Relaxed structures: amorphous C64B20N16 at 2.689 g/cm³

A learned potential made each cell by melting and quenching, and DFT then relaxed it at 0 K.

A cell of the glass, at a fixed density (20 B, 64 C and 16 N atoms), relaxed in r2SCAN+rVV10:
100
Lattice="9.0719 0 0 0 9.0719 0 0 0 9.0719" pbc="T T T"
N 0.257 3.459 0.026
C 6.134 8.662 0.039
N 2.364 8.713 0.057
C 8.176 2.816 0.316
C 2.845 6.35 0.34
C 6.161 0.979 0.414
C 2.72 3.942 0.405
C 3.482 5.135 0.617
C 4.869 4.841 0.704
B 3.137 7.754 0.788
B 3.809 2.894 0.91
B 1.41 3.423 0.937
C 7.399 6.574 1.124
C 6.939 7.903 1.064
C 7.19 1.087 1.349
C 3.513 1.485 1.306
C 5.105 3.581 1.332
C 8.109 2.083 1.481
N 4.024 8.161 1.855
C 7.509 8.887 1.884
B 4.455 0.475 2.005
C 8.483 6.351 1.986
C 2.345 1.445 2.232
C 1.487 2.652 2.283
C 5.884 3.254 2.397
C 8.962 5.067 2.478
C 0.083 7.433 2.607
C 8.644 8.709 2.624
B 0.044 2.139 2.684
C 1.32 4.919 2.826
C 1.858 0.495 3.041
C 2.099 3.78 3.01
C 7.999 4.278 2.993
C 6.538 4.394 3.049
C 1.989 6.106 3.008
C 1.376 7.29 3.081
C 5.3 0.897 3.207
N 3.325 6.23 3.161
C 3.713 7.647 3.174
C 0.384 0.715 3.289
C 5.956 2.118 3.3
C 4.077 5.159 3.379
C 3.463 3.915 3.526
C 5.495 5.422 3.562
C 2.325 8.29 3.608
N 8.409 3.103 3.787
C 5.786 6.753 4.036
C 4.923 7.779 4.036
B 7.256 2.17 4.199
B 4.32 2.978 4.408
C 5.352 0.063 4.478
C 6.256 4.501 4.526
B 9.004 0.553 4.738
C 6.943 6.636 4.844
B 0.208 3.639 4.935
N 3.625 1.839 4.969
N 7.697 1.112 5.066
C 7.276 5.35 5.116
C 2.135 8.197 5.147
B 6.858 9.024 5.122
C 4.184 0.657 5.255
C 5.53 3.531 5.265
N 7.534 7.755 5.325
N 1.476 3.195 5.441
B 2.318 2.021 5.562
C 0.362 6.071 5.641
C 0.739 8.63 5.643
C 8.561 4.883 5.662
C 1.705 5.8 5.721
C 2.551 6.88 5.667
C 8.864 7.456 5.921
B 2.266 4.37 6.016
C 3.307 8.898 6.035
B 3.799 7.335 6.276
C 5.95 3.296 6.58
C 2.331 0.915 6.738
N 4.879 6.516 6.76
C 0.996 0.298 6.89
C 8.451 4.146 6.979
C 3.374 4.176 7.073
C 7.246 3.495 7.237
B 6.027 7.183 7.339
B 4.627 5.277 7.422
C 5.144 2.486 7.487
C 3.779 2.753 7.523
B 8.634 7.134 7.473
N 7.336 6.579 7.705
N 0.178 0.164 7.91
N 2.861 1.68 7.861
C 0.467 4.018 7.878
N 5.706 8.41 7.934
B 1.957 4.6 8.01
C 7.181 2.779 8.43
N 0.775 6.979 8.37
C 6.02 1.996 8.534
C 1.759 6.074 8.563
B 1.114 8.363 8.621
N 5.572 5.279 8.685
B 6.848 5.91 8.872
B 2.9 0.95 9.07

A cell of the glass, at a fixed density (20 B, 64 C and 16 N atoms), relaxed in r2SCAN+rVV10:
100
Lattice="9.0719 0 0 0 9.0719 0 0 0 9.0719" pbc="T T T"
C 2.888 6.13 0.23
C 1.228 1.494 0.354
B 6.013 3.222 0.415
B 6.588 5.715 0.427
C 3.519 8.537 0.381
C 2.232 2.435 0.462
C 6.148 8.639 0.532
C 2.808 4.783 0.643
N 7.867 5.143 0.682
C 8.953 8.813 0.836
C 3.497 7.118 0.993
C 6.773 7.281 0.994
C 1.109 0.325 1.148
B 8.892 6.035 1.116
C 8.405 7.518 1.228
B 8.03 3.832 1.293
C 3.245 2.025 1.353
N 6.995 2.835 1.356
C 3.446 0.513 1.588
C 3.54 4.415 1.819
C 6.208 0.264 1.923
N 0.171 3.683 2.01
B 7.147 1.605 2.141
C 3.781 3.013 2.142
B 0.692 5.051 2.149
C 2.114 9.045 2.052
C 4.081 6.781 2.202
C 4.667 0.226 2.514
C 4.126 5.437 2.596
B 6.908 7.958 2.581
C 8.5 7.548 2.836
B 0.05 2.841 3.147
C 1.977 8.164 3.065
N 8.226 1.666 3.166
C 4.453 7.884 3.173
C 4.573 2.647 3.277
B 8.579 6.008 3.431
C 4.879 1.297 3.519
N 0.998 5.509 3.469
C 0.719 7.797 3.57
N 7.412 5.375 3.745
C 4.778 5.128 3.905
B 6.168 5.979 3.912
C 5.782 7.548 3.865
C 3.155 7.965 4.008
C 5.051 3.66 4.122
B 8.624 0.758 4.238
N 0.862 3.215 4.27
B 1.559 4.449 4.272
C 6.343 8.629 4.552
C 5.651 0.88 4.696
C 2.956 6.78 4.907
N 0.73 0.979 5.039
N 2.777 4.472 5.026
C 3.747 5.547 5.018
N 3.083 9.064 4.965
C 0.821 7.665 5.093
C 7.709 8.761 5.064
B 1.238 2.257 5.219
C 5.907 3.306 5.152
C 6.377 2.01 5.363
B 4.218 0.584 5.57
C 8.557 7.64 5.593
B 1.625 9.012 5.646
C 1.818 6.778 5.664
C 6.508 4.346 5.887
B 3.017 3.641 6.152
C 5.872 5.512 6.244
C 8.046 6.546 6.225
C 7.652 0.418 6.342
C 7.439 1.844 6.269
N 2.195 2.485 6.272
C 7.783 4.201 6.437
C 4.419 5.545 6.439
C 6.672 6.59 6.512
C 8.614 5.284 6.608
N 4.143 1.233 6.817
C 8.126 2.918 6.865
B 2.68 1.349 6.97
N 3.996 4.256 7.029
C 1.709 6.138 6.994
C 6.17 7.72 7.089
N 1.956 0.101 7.171
C 0.769 5.155 7.306
C 4.039 6.723 7.338
C 6.926 8.88 7.31
C 4.925 7.692 7.701
C 0.038 2.853 7.877
C 2.668 6.686 7.931
B 4.839 1.195 8.066
B 4.831 3.848 8.116
C 0.947 3.968 8.136
B 2.469 8.311 8.145
C 7.07 0.164 8.634
C 0.118 1.68 8.638
N 5.16 2.48 8.587
C 4.835 8.761 8.757
C 8.301 0.631 9.019
N 5.692 4.609 9.044
C 2.021 3.756 9.058

A cell of the glass, at a fixed density (20 B, 64 C and 16 N atoms), relaxed in r2SCAN+rVV10:
100
Lattice="9.0719 0 0 0 9.0719 0 0 0 9.0719" pbc="T T T"
C 4.158 0.666 0.029
C 2.687 3.196 0.051
N 1.971 2.147 0.295
C 5.871 4.002 0.33
C 5.729 2.544 0.375
C 8.367 2.743 0.574
C 8.986 3.96 0.568
B 4.339 4.84 0.733
B 7.685 8.504 0.782
N 3.262 3.872 1.043
C 1.473 6.917 1.011
B 6.564 6.312 1.095
C 1.109 0.406 1.187
C 4.293 0.207 1.421
C 6.302 1.681 1.365
C 5.828 4.964 1.545
C 8.631 0.425 1.575
C 1.694 1.724 1.555
C 7.788 1.858 1.675
C 0.018 4.822 1.699
N 7.171 7.475 1.66
C 0.732 6.024 1.818
C 1.831 8.235 1.832
C 5.586 0.665 1.944
C 3.359 8.486 2.149
B 3.185 3.34 2.396
C 2.001 2.434 2.676
B 5.401 4.456 2.921
C 8.374 4.638 2.974
C 8.77 8.95 3.035
C 0.582 6.6 3.126
C 0.885 8.042 3.059
B 7.314 8.093 3.082
C 7.797 2.163 3.2
N 4.305 3.642 3.159
C 6.132 0.165 3.256
C 7.941 3.532 3.613
B 8.311 6.065 3.624
C 3.795 8.033 3.607
B 0.023 1.4 3.722
N 1.3 2.134 3.801
C 6.65 1.405 4.048
C 3.965 6.522 3.983
C 4.894 8.944 3.988
N 7.42 7.017 4.168
C 2.843 5.793 4.34
C 1.55 6.448 4.38
C 1.5 7.963 4.447
B 4.724 3.421 4.544
C 5.199 6.095 4.532
C 2.72 8.647 4.463
C 4.396 0.957 4.639
C 5.681 4.789 4.736
B 8.615 0.256 4.847
C 5.402 2.034 4.798
C 2.991 0.798 5.027
C 7.893 3.702 5.049
B 1.709 1.82 5.133
B 6.334 7.024 5.092
N 7.36 0.818 5.229
C 2.771 4.74 5.329
C 3.669 3.747 5.616
C 0.912 6.004 5.626
C 0.539 8.339 5.554
C 6.808 4.452 5.661
C 8.723 3.223 6
N 0.684 2.268 6.141
C 1.634 4.921 6.172
C 0.149 6.997 6.165
C 5.643 1.877 6.263
C 6.797 1.091 6.413
N 6.253 7.493 6.414
C 1.412 8.757 6.715
C 3.673 3.167 6.891
B 5.013 6.975 6.942
C 6.945 4.345 7.033
N 3.628 7.288 6.954
C 4.7 2.257 7.232
B 2.89 8.481 7.165
C 8.208 3.604 7.349
N 8.609 6.881 7.347
B 0.264 1.654 7.359
C 1.558 4.271 7.4
N 0.894 0.443 7.632
B 7.208 7.398 7.661
B 7.384 0.912 7.836
N 2.686 3.582 7.775
C 5.22 5.929 8.008
C 6.193 4.847 8.146
B 0.342 5.998 8.15
B 3.063 6.591 8.145
C 8.182 2.268 8.231
C 0.229 4.423 8.198
N 3.086 0.213 8.346
N 7.351 8.726 8.474
C 4.861 1.779 8.614
C 6.566 6.284 8.633
C 1.648 6.644 8.745
B 1.753 0.702 8.81
N 4.053 5.802 8.789
